Relaxed structures from a DFT study of an adlayer of NbCp on Si-terminated NbSi2(10-12)

They can include metastable forms and reference structures, such as a clean host or a free molecule. Learned potentials proposed many of the starting structures, and made any amorphous part.

A slab (C5H5Nb37Si80), relaxed in rev-vdW-DF2 with the first 60 atoms held:
127
Lattice="14.3393 0 0 -1.4309 14.2677 0 0 0 27.5" pbc="T T F"
Si 10.837 1.617 6
Si 6.56 2.243 6.037
Si -0.275 5.184 6
Si 9.787 5.81 6.037
Si 2.952 8.751 6
Si 13.014 9.377 6.037
Si 6.179 12.318 6
Si 1.902 12.944 6.037
Si 13.782 0.504 6.487
Si 2.67 4.071 6.487
Si 5.897 7.638 6.487
Si 9.124 11.205 6.487
Nb 8.364 0.541 6.881
Si 4.105 1.081 6.863
Nb 11.592 4.108 6.881
Si 7.332 4.648 6.863
Nb 0.479 7.675 6.881
Si 10.559 8.215 6.863
Nb 3.706 11.241 6.881
Si -0.553 11.782 6.863
Nb 0.284 2.986 7.313
Nb 3.511 6.553 7.313
Nb 6.738 10.12 7.313
Nb 9.965 13.687 7.313
Nb 1.702 0.082 7.744
Nb 4.929 3.648 7.744
Nb 8.156 7.215 7.744
Nb 11.384 10.782 7.744
Si 9.119 3.031 7.763
Si 12.346 6.598 7.763
Si 1.234 10.165 7.763
Si 4.461 13.732 7.763
Si 12.238 1.901 8.138
Si 1.126 5.468 8.138
Si 4.353 9.035 8.138
Si 7.58 12.602 8.138
Si 6.803 2.023 8.588
Si 2.526 2.649 8.626
Si 10.03 5.59 8.588
Si 5.753 6.216 8.626
Si 13.257 9.157 8.588
Si 8.981 9.783 8.626
Si 2.145 12.724 8.588
Si 12.208 13.35 8.626
Si 9.748 0.911 9.076
Si 12.975 4.478 9.076
Si 1.863 8.045 9.076
Si 5.09 11.611 9.076
Nb 4.331 0.947 9.47
Si 0.071 1.487 9.451
Nb 7.558 4.514 9.47
Si 3.298 5.054 9.451
Nb 10.785 8.081 9.47
Si 6.525 8.621 9.451
Nb -0.327 11.648 9.47
Si 9.753 12.188 9.451
Nb 10.589 3.393 9.901
Nb -0.523 6.959 9.901
Nb 2.704 10.526 9.901
Nb 5.931 14.093 9.901
Nb 12.006 0.498 10.312
Si 5.092 3.421 10.317
Nb 0.895 4.073 10.322
Si 8.319 6.988 10.317
Nb 4.128 7.606 10.304
Si 11.536 10.558 10.321
Nb 7.344 11.192 10.316
Si 0.421 14.126 10.325
Si 8.222 2.303 10.713
Si 11.453 5.868 10.716
Si 0.323 9.428 10.713
Si 3.566 13.005 10.726
Si 12.839 3.079 11.184
Si 5.967 5.979 11.224
Si 1.72 6.604 11.16
Si 4.958 10.195 11.156
Si 8.175 13.764 11.175
Si 2.716 2.432 11.264
Si 9.179 9.563 11.264
Si 12.402 13.134 11.258
Si 5.702 1.318 11.709
Si 8.929 4.892 11.713
Si 12.154 8.456 11.701
Si 1.06 12.021 11.702
Nb 0.304 1.385 12.043
Nb 3.557 4.952 12.038
Nb 6.767 8.509 12.025
Si 2.531 8.997 12.003
Nb 9.983 12.083 12.045
Si 10.463 1.907 12.22
Si 13.685 5.477 12.247
Si 5.778 12.607 12.213
Nb 3.348 0.199 12.41
Nb 6.58 3.765 12.406
Nb 9.807 7.336 12.409
Nb 13.038 10.907 12.416
Si 12.267 0.244 12.949
Nb 7.952 0.888 12.866
Nb 11.185 4.458 12.868
Nb 0.078 8.037 12.883
Si 7.581 10.992 12.942
Nb 3.291 11.55 12.867
Si 1.176 3.873 12.951
Si 4.411 7.411 12.969
Si 4.197 2.628 13.204
Si 7.385 6.213 13.2
Si 10.668 9.775 13.213
Si -0.455 13.34 13.211
Si 12.823 2.627 13.582
Si 8.915 3.299 13.609
Si 1.971 6.433 13.565
Si 12.139 6.873 13.615
Si 5.053 9.775 13.557
Si 8.227 13.398 13.584
Si 4.244 13.985 13.612
Si 0.91 10.403 13.679
Nb 2.789 8.898 14.596
H 4.418 6.887 16.38
C 3.738 7.726 16.508
H 1.731 6.733 16.626
C 2.321 7.646 16.632
C 4.109 9.097 16.611
H 5.125 9.485 16.603
C 1.81 8.964 16.79
C 2.919 9.867 16.778
H 0.766 9.233 16.925
H 2.867 10.945 16.898

A slab (C5H5Nb37Si80), relaxed in rev-vdW-DF2 with the first 60 atoms held:
127
Lattice="14.3393 0 0 -1.4309 14.2677 0 0 0 27.5" pbc="T T F"
Si 10.837 1.617 6
Si 6.56 2.243 6.037
Si -0.275 5.184 6
Si 9.787 5.81 6.037
Si 2.952 8.751 6
Si 13.014 9.377 6.037
Si 6.179 12.318 6
Si 1.902 12.944 6.037
Si 13.782 0.504 6.487
Si 2.67 4.071 6.487
Si 5.897 7.638 6.487
Si 9.124 11.205 6.487
Nb 8.364 0.541 6.881
Si 4.105 1.081 6.863
Nb 11.592 4.108 6.881
Si 7.332 4.648 6.863
Nb 0.479 7.675 6.881
Si 10.559 8.215 6.863
Nb 3.706 11.241 6.881
Si -0.553 11.782 6.863
Nb 0.284 2.986 7.313
Nb 3.511 6.553 7.313
Nb 6.738 10.12 7.313
Nb 9.965 13.687 7.313
Nb 1.702 0.082 7.744
Nb 4.929 3.648 7.744
Nb 8.156 7.215 7.744
Nb 11.384 10.782 7.744
Si 9.119 3.031 7.763
Si 12.346 6.598 7.763
Si 1.234 10.165 7.763
Si 4.461 13.732 7.763
Si 12.238 1.901 8.138
Si 1.126 5.468 8.138
Si 4.353 9.035 8.138
Si 7.58 12.602 8.138
Si 6.803 2.023 8.588
Si 2.526 2.649 8.626
Si 10.03 5.59 8.588
Si 5.753 6.216 8.626
Si 13.257 9.157 8.588
Si 8.981 9.783 8.626
Si 2.145 12.724 8.588
Si 12.208 13.35 8.626
Si 9.748 0.911 9.076
Si 12.975 4.478 9.076
Si 1.863 8.045 9.076
Si 5.09 11.611 9.076
Nb 4.331 0.947 9.47
Si 0.071 1.487 9.451
Nb 7.558 4.514 9.47
Si 3.298 5.054 9.451
Nb 10.785 8.081 9.47
Si 6.525 8.621 9.451
Nb -0.327 11.648 9.47
Si 9.753 12.188 9.451
Nb 10.589 3.393 9.901
Nb -0.523 6.959 9.901
Nb 2.704 10.526 9.901
Nb 5.931 14.093 9.901
Nb 12.007 0.506 10.321
Si 5.092 3.421 10.317
Nb 0.9 4.039 10.304
Si 8.308 6.99 10.32
Nb 4.117 7.625 10.316
Si 11.533 10.56 10.325
Nb 7.348 11.199 10.312
Si 0.434 14.122 10.317
Si 8.226 2.302 10.717
Si 11.435 5.86 10.713
Si 0.339 9.438 10.727
Si 3.564 13.003 10.713
Si 2.741 2.412 11.223
Si 12.832 3.037 11.162
Si 1.731 6.629 11.157
Si 4.948 10.196 11.174
Si 8.181 13.781 11.184
Si 5.951 5.995 11.264
Si 9.174 9.568 11.258
Si 12.397 13.133 11.265
Si 5.702 1.324 11.713
Si 8.927 4.889 11.701
Si 12.172 8.456 11.7
Si 1.044 12.018 11.709
Nb 0.33 1.385 12.038
Nb 3.539 4.941 12.024
Si 13.643 5.43 12.003
Nb 6.756 8.516 12.045
Nb 9.985 12.086 12.043
Si 10.459 1.909 12.248
Si 2.551 9.04 12.213
Si 5.805 12.608 12.221
Nb 3.352 0.197 12.406
Nb 6.58 3.768 12.409
Nb 9.809 7.34 12.414
Nb 13.029 10.9 12.41
Nb 7.957 0.891 12.869
Nb 11.191 4.469 12.884
Si 4.354 7.426 12.942
Nb 0.063 7.983 12.868
Si 7.609 10.947 12.948
Nb 3.294 11.589 12.866
Si 12.29 0.305 12.951
Si 1.182 3.844 12.966
Si 4.159 2.646 13.2
Si 7.44 6.207 13.213
Si 10.658 9.773 13.211
Si -0.46 13.329 13.205
Si 13.094 2.876 13.571
Si 8.912 3.305 13.615
Si 1.824 6.202 13.559
Si 5.001 9.834 13.584
Si 1.016 10.419 13.612
Si 8.167 13.33 13.583
Si 4.256 14 13.609
Si 12.015 6.843 13.674
Nb -0.443 5.351 14.596
H 0.595 3.028 16.416
C 0.181 4.028 16.525
H 2.009 5.326 16.519
C 0.926 5.243 16.564
H 12.316 3.646 16.711
C 13.142 4.353 16.695
C 0.002 6.319 16.74
C 13.03 5.761 16.824
H 0.254 7.373 16.82
H 12.107 6.317 16.968

A slab (C5H5Nb37Si80), relaxed in rev-vdW-DF2 with the first 60 atoms held:
127
Lattice="14.3393 0 0 -1.4309 14.2677 0 0 0 27.5" pbc="T T F"
Si 10.837 1.617 6
Si 6.56 2.243 6.037
Si -0.275 5.184 6
Si 9.787 5.81 6.037
Si 2.952 8.751 6
Si 13.014 9.377 6.037
Si 6.179 12.318 6
Si 1.902 12.944 6.037
Si 13.782 0.504 6.487
Si 2.67 4.071 6.487
Si 5.897 7.638 6.487
Si 9.124 11.205 6.487
Nb 8.364 0.541 6.881
Si 4.105 1.081 6.863
Nb 11.592 4.108 6.881
Si 7.332 4.648 6.863
Nb 0.479 7.675 6.881
Si 10.559 8.215 6.863
Nb 3.706 11.241 6.881
Si -0.553 11.782 6.863
Nb 0.284 2.986 7.313
Nb 3.511 6.553 7.313
Nb 6.738 10.12 7.313
Nb 9.965 13.687 7.313
Nb 1.702 0.082 7.744
Nb 4.929 3.648 7.744
Nb 8.156 7.215 7.744
Nb 11.384 10.782 7.744
Si 9.119 3.031 7.763
Si 12.346 6.598 7.763
Si 1.234 10.165 7.763
Si 4.461 13.732 7.763
Si 12.238 1.901 8.138
Si 1.126 5.468 8.138
Si 4.353 9.035 8.138
Si 7.58 12.602 8.138
Si 6.803 2.023 8.588
Si 2.526 2.649 8.626
Si 10.03 5.59 8.588
Si 5.753 6.216 8.626
Si 13.257 9.157 8.588
Si 8.981 9.783 8.626
Si 2.145 12.724 8.588
Si 12.208 13.35 8.626
Si 9.748 0.911 9.076
Si 12.975 4.478 9.076
Si 1.863 8.045 9.076
Si 5.09 11.611 9.076
Nb 4.331 0.947 9.47
Si 0.071 1.487 9.451
Nb 7.558 4.514 9.47
Si 3.298 5.054 9.451
Nb 10.785 8.081 9.47
Si 6.525 8.621 9.451
Nb -0.327 11.648 9.47
Si 9.753 12.188 9.451
Nb 10.589 3.393 9.901
Nb -0.523 6.959 9.901
Nb 2.704 10.526 9.901
Nb 5.931 14.093 9.901
Nb 12.002 0.491 10.316
Si 5.079 3.426 10.325
Nb 0.894 4.065 10.312
Si 8.319 6.988 10.317
Nb 4.122 7.64 10.321
Si 11.546 10.554 10.317
Nb 7.355 11.173 10.304
Si 0.424 14.125 10.321
Si 8.224 2.305 10.726
Si 11.449 5.869 10.713
Si 0.341 9.435 10.716
Si 3.55 12.994 10.713
Si 12.833 3.063 11.174
Si 1.726 6.647 11.184
Si 9.194 9.546 11.223
Si 4.947 10.171 11.161
Si 8.186 13.762 11.155
Si 2.72 2.434 11.258
Si 5.942 5.999 11.264
Si 12.406 13.129 11.264
Si 5.718 1.321 11.701
Si 8.929 4.885 11.709
Si 12.156 8.458 11.713
Si 1.041 12.023 11.701
Nb 0.302 1.382 12.045
Nb 3.531 4.952 12.043
Nb 6.784 8.519 12.038
Nb 9.994 12.076 12.024
Si 5.758 12.565 12.004
Si 10.436 1.907 12.212
Si 13.69 5.474 12.221
Si 2.573 9.043 12.247
Nb 3.356 0.206 12.415
Nb 6.575 3.766 12.41
Nb 9.806 7.331 12.406
Nb 13.034 10.903 12.409
Si 12.239 0.292 12.942
Nb 7.949 0.85 12.867
Si 1.154 3.812 12.949
Nb 11.179 4.455 12.866
Nb 0.072 8.025 12.869
Nb 3.305 11.604 12.883
Si 4.404 7.44 12.951
Si 7.638 10.98 12.968
Si 4.203 2.64 13.211
Si 7.425 6.195 13.205
Si 10.612 9.78 13.2
Si -0.445 13.342 13.213
Si 12.886 2.7 13.584
Si 8.902 3.285 13.612
Si 1.712 6.195 13.582
Si 12.142 6.866 13.609
Si 5.204 10.007 13.568
Si 1.026 10.44 13.615
Si 8.283 13.345 13.557
Si 4.136 13.971 13.678
Nb 6.02 12.475 14.597
H 7.572 10.408 16.376
C 6.929 11.276 16.509
H 4.88 10.37 16.65
C 5.511 11.255 16.649
C 7.358 12.631 16.598
H 8.389 12.975 16.581
C 5.057 12.594 16.802
C 6.202 13.451 16.769
H 7.625 0.264 16.885
H 4.026 12.908 16.942

A slab (C5H5Nb37Si80), relaxed in rev-vdW-DF2 with the first 60 atoms held:
127
Lattice="14.3393 0 0 -1.4309 14.2677 0 0 0 27.5" pbc="T T F"
Si 10.837 1.617 6
Si 6.56 2.243 6.037
Si -0.275 5.184 6
Si 9.787 5.81 6.037
Si 2.952 8.751 6
Si 13.014 9.377 6.037
Si 6.179 12.318 6
Si 1.902 12.944 6.037
Si 13.782 0.504 6.487
Si 2.67 4.071 6.487
Si 5.897 7.638 6.487
Si 9.124 11.205 6.487
Nb 8.364 0.541 6.881
Si 4.105 1.081 6.863
Nb 11.592 4.108 6.881
Si 7.332 4.648 6.863
Nb 0.479 7.675 6.881
Si 10.559 8.215 6.863
Nb 3.706 11.241 6.881
Si -0.553 11.782 6.863
Nb 0.284 2.986 7.313
Nb 3.511 6.553 7.313
Nb 6.738 10.12 7.313
Nb 9.965 13.687 7.313
Nb 1.702 0.082 7.744
Nb 4.929 3.648 7.744
Nb 8.156 7.215 7.744
Nb 11.384 10.782 7.744
Si 9.119 3.031 7.763
Si 12.346 6.598 7.763
Si 1.234 10.165 7.763
Si 4.461 13.732 7.763
Si 12.238 1.901 8.138
Si 1.126 5.468 8.138
Si 4.353 9.035 8.138
Si 7.58 12.602 8.138
Si 6.803 2.023 8.588
Si 2.526 2.649 8.626
Si 10.03 5.59 8.588
Si 5.753 6.216 8.626
Si 13.257 9.157 8.588
Si 8.981 9.783 8.626
Si 2.145 12.724 8.588
Si 12.208 13.35 8.626
Si 9.748 0.911 9.076
Si 12.975 4.478 9.076
Si 1.863 8.045 9.076
Si 5.09 11.611 9.076
Nb 4.331 0.947 9.47
Si 0.071 1.487 9.451
Nb 7.558 4.514 9.47
Si 3.298 5.054 9.451
Nb 10.785 8.081 9.47
Si 6.525 8.621 9.451
Nb -0.327 11.648 9.47
Si 9.753 12.188 9.451
Nb 10.589 3.393 9.901
Nb -0.523 6.959 9.901
Nb 2.704 10.526 9.901
Nb 5.931 14.093 9.901
Nb 12.012 0.472 10.303
Si 5.081 3.424 10.32
Nb 0.89 4.058 10.316
Si 8.306 6.993 10.325
Nb 4.121 7.632 10.312
Si 11.546 10.555 10.317
Nb 7.349 11.207 10.322
Si 0.434 14.121 10.317
Si 8.208 2.293 10.713
Si 11.451 5.871 10.727
Si 0.337 9.436 10.713
Si 3.568 13.002 10.717
Si 12.844 3.063 11.158
Si 1.721 6.63 11.175
Si 4.954 10.214 11.184
Si 12.422 13.113 11.222
Si 8.174 13.737 11.162
Si 2.725 2.429 11.264
Si 5.948 6.001 11.258
Si 9.17 9.566 11.264
Si 5.7 1.322 11.701
Si 8.946 4.888 11.701
Si 12.156 8.452 11.709
Si 1.044 12.025 11.713
Nb 0.312 1.375 12.024
Si 10.416 1.863 12.003
Nb 3.53 4.949 12.044
Nb 6.758 8.519 12.043
Nb 10.012 12.086 12.038
Si 13.664 5.473 12.213
Si 2.577 9.04 12.221
Si 5.8 12.61 12.247
Nb 3.353 0.202 12.409
Nb 6.582 3.773 12.415
Nb 9.803 7.333 12.41
Nb 13.034 10.898 12.406
Nb 7.963 0.902 12.885
Si 1.13 3.857 12.942
Nb 11.176 4.415 12.87
Si 4.382 7.379 12.949
Nb 0.067 8.022 12.866
Nb 3.299 11.591 12.868
Si 12.295 0.274 12.966
Si 7.632 11.007 12.951
Si 4.213 2.641 13.212
Si 7.431 6.206 13.211
Si 10.651 9.762 13.205
Si -0.5 13.348 13.2
Si 12.933 2.628 13.56
Si 1.771 6.262 13.584
Si 12.129 6.851 13.612
Si 4.939 9.762 13.582
Si 1.029 10.433 13.609
Si 8.435 13.576 13.571
Si 4.253 14.006 13.615
Si 8.789 3.274 13.675
Nb 10.662 1.773 14.597
H 9.894 13.591 16.418
C 11.08 0.378 16.52
H 13.097 1.359 16.487
C 12.016 1.454 16.55
H 8.842 0.366 16.723
C 9.774 0.926 16.703
C 11.282 2.666 16.741
C 9.9 2.332 16.84
H 11.704 3.665 16.815
H 9.084 3.034 16.989

A slab (C10H10Nb38Si80), relaxed in rev-vdW-DF2 with the first 60 atoms held:
138
Lattice="14.3393 0 0 -1.4309 14.2677 0 0 0 27.5" pbc="T T F"
Si 10.837 1.617 6
Si 6.56 2.243 6.037
Si -0.275 5.184 6
Si 9.787 5.81 6.037
Si 2.952 8.751 6
Si 13.014 9.377 6.037
Si 6.179 12.318 6
Si 1.902 12.944 6.037
Si 13.782 0.504 6.487
Si 2.67 4.071 6.487
Si 5.897 7.638 6.487
Si 9.124 11.205 6.487
Nb 8.364 0.541 6.881
Si 4.105 1.081 6.863
Nb 11.592 4.108 6.881
Si 7.332 4.648 6.863
Nb 0.479 7.675 6.881
Si 10.559 8.215 6.863
Nb 3.706 11.241 6.881
Si -0.553 11.782 6.863
Nb 0.284 2.986 7.313
Nb 3.511 6.553 7.313
Nb 6.738 10.12 7.313
Nb 9.965 13.687 7.313
Nb 1.702 0.082 7.744
Nb 4.929 3.648 7.744
Nb 8.156 7.215 7.744
Nb 11.384 10.782 7.744
Si 9.119 3.031 7.763
Si 12.346 6.598 7.763
Si 1.234 10.165 7.763
Si 4.461 13.732 7.763
Si 12.238 1.901 8.138
Si 1.126 5.468 8.138
Si 4.353 9.035 8.138
Si 7.58 12.602 8.138
Si 6.803 2.023 8.588
Si 2.526 2.649 8.626
Si 10.03 5.59 8.588
Si 5.753 6.216 8.626
Si 13.257 9.157 8.588
Si 8.981 9.783 8.626
Si 2.145 12.724 8.588
Si 12.208 13.35 8.626
Si 9.748 0.911 9.076
Si 12.975 4.478 9.076
Si 1.863 8.045 9.076
Si 5.09 11.611 9.076
Nb 4.331 0.947 9.47
Si 0.071 1.487 9.451
Nb 7.558 4.514 9.47
Si 3.298 5.054 9.451
Nb 10.785 8.081 9.47
Si 6.525 8.621 9.451
Nb -0.327 11.648 9.47
Si 9.753 12.188 9.451
Nb 10.589 3.393 9.901
Nb -0.523 6.959 9.901
Nb 2.704 10.526 9.901
Nb 5.931 14.093 9.901
Nb 12.011 0.476 10.307
Si 5.086 3.418 10.316
Nb 0.891 4.069 10.328
Si 8.314 6.985 10.319
Nb 4.126 7.61 10.307
Si 11.541 10.552 10.316
Nb 7.345 11.203 10.328
Si 0.429 14.119 10.319
Si 8.205 2.292 10.718
Si 11.453 5.869 10.731
Si 0.32 9.426 10.718
Si 3.567 13.003 10.731
Si 12.848 3.072 11.158
Si 5.965 5.983 11.224
Si 1.718 6.601 11.162
Si 4.962 10.206 11.158
Si 12.419 13.117 11.224
Si 8.172 13.735 11.162
Si 2.719 2.432 11.271
Si 9.173 9.566 11.271
Si 5.692 1.315 11.708
Si 8.938 4.886 11.708
Si 12.147 8.449 11.708
Si 1.053 12.019 11.708
Nb 0.312 1.374 12.023
Si 10.414 1.867 12.007
Nb 6.766 8.508 12.023
Si 2.528 9.001 12.007
Nb 3.551 4.952 12.053
Nb 10.005 12.086 12.053
Si 13.643 5.481 12.229
Si 5.758 12.615 12.229
Nb 3.344 0.198 12.413
Nb 6.575 3.77 12.416
Nb 9.798 7.331 12.413
Nb 13.029 10.904 12.416
Nb 7.95 0.892 12.884
Nb 11.169 4.416 12.87
Nb 0.065 8.026 12.884
Nb 3.284 11.55 12.87
Si 12.311 0.289 12.971
Si 1.14 3.938 12.952
Si 4.426 7.423 12.971
Si 7.594 11.072 12.952
Si 4.203 2.631 13.216
Si 7.386 6.219 13.208
Si 10.657 9.765 13.216
Si -0.499 13.353 13.207
Si 12.959 2.649 13.558
Si 2.019 6.508 13.581
Si 12.118 6.857 13.629
Si 5.074 9.783 13.558
Si 8.473 13.643 13.581
Si 4.233 13.99 13.629
Si 8.778 3.266 13.677
Si 0.893 10.4 13.678
Nb 10.681 1.809 14.601
Nb 2.796 8.942 14.601
H 5.131 8.053 16.449
C 10.841 0.395 16.539
H 13.02 0.933 16.45
C 11.984 1.25 16.54
H 2.961 6.444 16.464
C 2.949 7.528 16.539
C 4.097 8.376 16.539
H 9.428 13.578 16.463
C 9.681 1.209 16.722
C 11.524 2.59 16.73
C 1.794 8.349 16.723
C 3.646 9.719 16.729
H 8.652 0.859 16.758
C 10.108 2.559 16.845
H 12.147 3.479 16.782
H 0.763 8.005 16.759
C 2.229 9.697 16.845
H 4.274 10.604 16.781
H 9.461 3.421 16.99
H 1.588 10.563 16.99

A slab (C10H10Nb38Si80), relaxed in rev-vdW-DF2 with the first 60 atoms held:
138
Lattice="14.3393 0 0 -1.4309 14.2677 0 0 0 27.5" pbc="T T F"
Si 10.837 1.617 6
Si 6.56 2.243 6.037
Si -0.275 5.184 6
Si 9.787 5.81 6.037
Si 2.952 8.751 6
Si 13.014 9.377 6.037
Si 6.179 12.318 6
Si 1.902 12.944 6.037
Si 13.782 0.504 6.487
Si 2.67 4.071 6.487
Si 5.897 7.638 6.487
Si 9.124 11.205 6.487
Nb 8.364 0.541 6.881
Si 4.105 1.081 6.863
Nb 11.592 4.108 6.881
Si 7.332 4.648 6.863
Nb 0.479 7.675 6.881
Si 10.559 8.215 6.863
Nb 3.706 11.241 6.881
Si -0.553 11.782 6.863
Nb 0.284 2.986 7.313
Nb 3.511 6.553 7.313
Nb 6.738 10.12 7.313
Nb 9.965 13.687 7.313
Nb 1.702 0.082 7.744
Nb 4.929 3.648 7.744
Nb 8.156 7.215 7.744
Nb 11.384 10.782 7.744
Si 9.119 3.031 7.763
Si 12.346 6.598 7.763
Si 1.234 10.165 7.763
Si 4.461 13.732 7.763
Si 12.238 1.901 8.138
Si 1.126 5.468 8.138
Si 4.353 9.035 8.138
Si 7.58 12.602 8.138
Si 6.803 2.023 8.588
Si 2.526 2.649 8.626
Si 10.03 5.59 8.588
Si 5.753 6.216 8.626
Si 13.257 9.157 8.588
Si 8.981 9.783 8.626
Si 2.145 12.724 8.588
Si 12.208 13.35 8.626
Si 9.748 0.911 9.076
Si 12.975 4.478 9.076
Si 1.863 8.045 9.076
Si 5.09 11.611 9.076
Nb 4.331 0.947 9.47
Si 0.071 1.487 9.451
Nb 7.558 4.514 9.47
Si 3.298 5.054 9.451
Nb 10.785 8.081 9.47
Si 6.525 8.621 9.451
Nb -0.327 11.648 9.47
Si 9.753 12.188 9.451
Nb 10.589 3.393 9.901
Nb -0.523 6.959 9.901
Nb 2.704 10.526 9.901
Nb 5.931 14.093 9.901
Nb 12.011 0.476 10.307
Si 5.087 3.418 10.317
Nb 0.891 4.069 10.327
Si 8.315 6.984 10.319
Nb 4.126 7.61 10.307
Si 11.541 10.552 10.316
Nb 7.345 11.203 10.328
Si 0.429 14.119 10.319
Si 8.205 2.292 10.718
Si 11.453 5.869 10.73
Si 0.32 9.426 10.718
Si 3.567 13.003 10.73
Si 12.847 3.071 11.156
Si 5.964 5.982 11.223
Si 1.718 6.601 11.164
Si 4.962 10.204 11.156
Si 12.419 13.117 11.223
Si 8.172 13.735 11.162
Si 2.719 2.432 11.27
Si 9.174 9.566 11.271
Si 5.692 1.315 11.709
Si 8.938 4.885 11.709
Si 12.147 8.449 11.709
Si 1.053 12.02 11.708
Nb 0.313 1.374 12.023
Si 10.414 1.866 12.008
Nb 6.767 8.507 12.023
Si 2.529 9.001 12.007
Nb 3.55 4.952 12.053
Nb 10.005 12.086 12.054
Si 13.645 5.481 12.231
Si 5.758 12.616 12.229
Nb 3.344 0.198 12.413
Nb 6.576 3.77 12.417
Nb 9.799 7.331 12.413
Nb 13.03 10.904 12.417
Nb 7.949 0.892 12.883
Nb 11.169 4.417 12.87
Nb 0.066 8.026 12.885
Nb 3.284 11.55 12.87
Si 12.315 0.291 12.973
Si 1.139 3.936 12.951
Si 4.429 7.426 12.971
Si 7.592 11.073 12.952
Si 4.203 2.632 13.216
Si 7.385 6.219 13.208
Si 10.658 9.765 13.216
Si -0.5 13.353 13.208
Si 12.965 2.657 13.555
Si 2.026 6.516 13.584
Si 12.119 6.856 13.629
Si 5.082 9.791 13.557
Si 8.474 13.646 13.581
Si 4.233 13.991 13.629
Si 8.78 3.263 13.679
Si 0.893 10.401 13.678
Nb 10.686 1.805 14.602
Nb 2.804 8.952 14.602
H 12.937 0.649 16.424
C 10.71 0.389 16.548
C 11.95 1.093 16.53
H 3.128 6.466 16.454
C 3.044 7.547 16.536
H 5.188 8.215 16.452
C 4.134 8.469 16.538
H 9.16 13.578 16.487
C 9.662 1.343 16.733
C 11.666 2.479 16.717
C 1.838 8.29 16.726
C 3.595 9.779 16.731
H 8.599 1.124 16.789
C 10.259 2.631 16.843
H 12.397 3.282 16.759
H 0.832 7.88 16.76
H 4.164 10.704 16.784
C 2.183 9.662 16.851
H 9.731 3.569 16.99
H 1.487 10.484 16.997

A slab (C10H10Nb38Si80), relaxed in rev-vdW-DF2 with the first 60 atoms held:
138
Lattice="14.3393 0 0 -1.4309 14.2677 0 0 0 27.5" pbc="T T F"
Si 10.837 1.617 6
Si 6.56 2.243 6.037
Si -0.275 5.184 6
Si 9.787 5.81 6.037
Si 2.952 8.751 6
Si 13.014 9.377 6.037
Si 6.179 12.318 6
Si 1.902 12.944 6.037
Si 13.782 0.504 6.487
Si 2.67 4.071 6.487
Si 5.897 7.638 6.487
Si 9.124 11.205 6.487
Nb 8.364 0.541 6.881
Si 4.105 1.081 6.863
Nb 11.592 4.108 6.881
Si 7.332 4.648 6.863
Nb 0.479 7.675 6.881
Si 10.559 8.215 6.863
Nb 3.706 11.241 6.881
Si -0.553 11.782 6.863
Nb 0.284 2.986 7.313
Nb 3.511 6.553 7.313
Nb 6.738 10.12 7.313
Nb 9.965 13.687 7.313
Nb 1.702 0.082 7.744
Nb 4.929 3.648 7.744
Nb 8.156 7.215 7.744
Nb 11.384 10.782 7.744
Si 9.119 3.031 7.763
Si 12.346 6.598 7.763
Si 1.234 10.165 7.763
Si 4.461 13.732 7.763
Si 12.238 1.901 8.138
Si 1.126 5.468 8.138
Si 4.353 9.035 8.138
Si 7.58 12.602 8.138
Si 6.803 2.023 8.588
Si 2.526 2.649 8.626
Si 10.03 5.59 8.588
Si 5.753 6.216 8.626
Si 13.257 9.157 8.588
Si 8.981 9.783 8.626
Si 2.145 12.724 8.588
Si 12.208 13.35 8.626
Si 9.748 0.911 9.076
Si 12.975 4.478 9.076
Si 1.863 8.045 9.076
Si 5.09 11.611 9.076
Nb 4.331 0.947 9.47
Si 0.071 1.487 9.451
Nb 7.558 4.514 9.47
Si 3.298 5.054 9.451
Nb 10.785 8.081 9.47
Si 6.525 8.621 9.451
Nb -0.327 11.648 9.47
Si 9.753 12.188 9.451
Nb 10.589 3.393 9.901
Nb -0.523 6.959 9.901
Nb 2.704 10.526 9.901
Nb 5.931 14.093 9.901
Nb 12.008 0.506 10.323
Si 5.087 3.425 10.32
Nb 0.897 4.045 10.314
Si 8.316 6.983 10.315
Nb 4.121 7.606 10.315
Si 11.534 10.556 10.326
Nb 7.346 11.194 10.315
Si 0.433 14.121 10.314
Si 8.223 2.301 10.718
Si 11.432 5.862 10.717
Si 0.323 9.43 10.727
Si 3.565 13.008 10.726
Si 12.838 3.046 11.144
Si 4.958 10.184 11.129
Si 2.731 2.421 11.234
Si 5.966 5.981 11.232
Si 1.726 6.613 11.23
Si 8.176 13.761 11.169
Si 9.183 9.567 11.268
Si 12.398 13.13 11.261
Si 5.688 1.324 11.722
Si 8.915 4.889 11.713
Si 12.16 8.445 11.704
Si 1.055 12.016 11.704
Nb 0.324 1.378 12.032
Nb 3.554 4.957 12.05
Si 13.635 5.438 12.014
Nb 6.778 8.508 12.01
Si 2.505 8.987 12.012
Nb 9.983 12.081 12.054
Si 10.448 1.916 12.24
Si 5.772 12.614 12.215
Nb 3.34 0.198 12.407
Nb 6.575 3.765 12.411
Nb 9.802 7.337 12.421
Nb 13.034 10.902 12.424
Nb 7.945 0.892 12.867
Nb 11.19 4.467 12.876
Nb 0.056 7.989 12.886
Si 7.571 11.024 12.941
Nb 3.29 11.545 12.858
Si 12.267 0.324 12.953
Si 1.176 3.942 12.98
Si 4.417 7.436 12.979
Si 4.138 2.655 13.207
Si 7.38 6.228 13.212
Si 10.678 9.773 13.222
Si -0.463 13.338 13.207
Si 13.049 2.816 13.529
Si 5.117 9.816 13.511
Si 8.908 3.306 13.621
Si 8.289 13.47 13.585
Si 4.235 13.987 13.615
Si 1.881 6.405 13.741
Si 12.027 6.84 13.696
Si 0.899 10.373 13.672
Nb -0.504 5.255 14.601
Nb 2.854 8.988 14.597
H 0.21 2.699 16.267
C -0.118 3.722 16.44
H 5.006 7.634 16.42
H 11.981 3.543 16.487
C 4.135 8.277 16.529
H 5.017 10.339 16.477
C 12.869 4.164 16.572
C 0.734 4.847 16.626
H 1.82 4.811 16.624
C 4.14 9.701 16.553
C 2.79 7.842 16.709
C 2.803 10.149 16.722
C 12.884 5.557 16.826
H 2.476 6.809 16.795
C 1.96 9 16.82
H 2.479 11.184 16.779
C -0.096 5.986 16.855
H 12.013 6.19 16.97
H 0.234 7.001 17.044
H 0.886 9.024 16.982
